Relaxed structures: P63/mmc Zr(0001) on P6/mmm SrAg5(0001)

3 cells of Zr(0001) on 1 of SrAg5(0001), with [01-10] along [11-20]; the film is strained by +1.6% and +1.6% in the plane and −1.0% along its normal. The learned potential PET-MAD placed the film on the substrate, for up to three pairs of terminations. DFT then relaxed up to 6 Å on each side of the interface, with the rest of the substrate held and the rest of the film rigid, and the same atoms of each slab alone.

The interface (Ag15Sr3Zr15), relaxed in r2SCAN+rVV10:
33
Lattice="5.6969 0 0 -2.8484 4.9336 0 0 0 38.4" pbc="T T F"
Ag 2.848 1.652 7.324
Ag -0.002 3.29 7.321
Sr 0.002 0.004 7.56
Ag 1.424 2.467 9.633
Ag 4.272 2.467 9.633
Ag -0.003 4.931 9.632
Sr 0 0 11.916
Ag 2.848 1.645 11.916
Ag 0 3.289 11.916
Ag 2.854 0 14.187
Ag -1.426 2.471 14.188
Ag 1.424 2.465 14.173
Ag 2.834 1.65 16.439
Ag 0.013 3.279 16.439
Sr 2.848 4.931 16.699
Ag 4.298 2.419 18.75
Ag 1.449 2.509 18.75
Ag -0.054 4.931 18.75
Zr 2.844 4.924 20.865
Zr 2.849 1.637 21.157
Zr -0.005 3.285 21.157
Zr 0.901 1.559 23.507
Zr 3.748 3.365 23.514
Zr 1.042 4.928 23.514
Zr 2.843 1.633 26.067
Zr -0.005 3.278 26.067
Zr 2.843 4.922 26.067
Zr 0.944 1.631 28.657
Zr 3.792 3.276 28.657
Zr 0.944 4.92 28.657
Zr 2.838 1.633 31.063
Zr -0.011 3.278 31.063
Zr 2.838 4.922 31.063

The strained slab of P63/mmc Zr(0001) alone (Zr15), relaxed in r2SCAN+rVV10:
15
Lattice="5.6969 0 0 -2.8484 4.9336 0 0 0 23.04" pbc="T T F"
Zr 0.002 0.009 6.544
Zr 2.852 1.655 6.545
Zr 0.002 3.301 6.545
Zr 3.802 0.009 8.93
Zr 0.952 1.653 8.927
Zr -1.896 3.298 8.93
Zr 0.002 0.002 11.518
Zr 2.85 1.647 11.518
Zr 0.002 3.292 11.518
Zr 3.799 0.001 14.108
Zr 0.951 1.645 14.108
Zr -1.898 3.29 14.108
Zr 5.693 0.003 16.514
Zr 2.845 1.647 16.514
Zr -0.004 3.292 16.514

The interface (Ag15Sr3Zr15), relaxed in r2SCAN+rVV10:
33
Lattice="5.6969 0 0 -2.8484 4.9336 0 0 0 38.4" pbc="T T F"
Ag 2.843 0.004 7.26
Ag 1.418 2.469 7.258
Ag 4.268 2.471 7.258
Sr 0.004 0.002 9.393
Ag 2.849 1.65 9.513
Ag 0.004 3.293 9.513
Ag 2.848 0 11.772
Ag -1.424 2.467 11.772
Ag 1.424 2.467 11.772
Sr -2.848 4.933 13.89
Ag 2.834 1.654 14.062
Ag 0.016 3.281 14.062
Ag 1.422 2.461 16.344
Ag 4.269 2.465 16.331
Ag 0.001 4.929 16.332
Sr -2.847 4.932 18.037
Ag 2.845 1.637 18.761
Ag -0.004 3.278 18.761
Zr 0.944 1.629 21.129
Zr 3.803 3.277 21.134
Zr 0.942 4.929 21.132
Zr 4.745 1.633 23.575
Zr 1.892 3.273 23.567
Zr -0.95 4.923 23.576
Zr 0.941 1.623 26.131
Zr 3.789 3.268 26.131
Zr 0.941 4.912 26.131
Zr 4.738 1.621 28.721
Zr 1.89 3.266 28.721
Zr -0.959 4.91 28.721
Zr 0.935 1.623 31.126
Zr 3.784 3.268 31.126
Zr 0.935 4.912 31.126
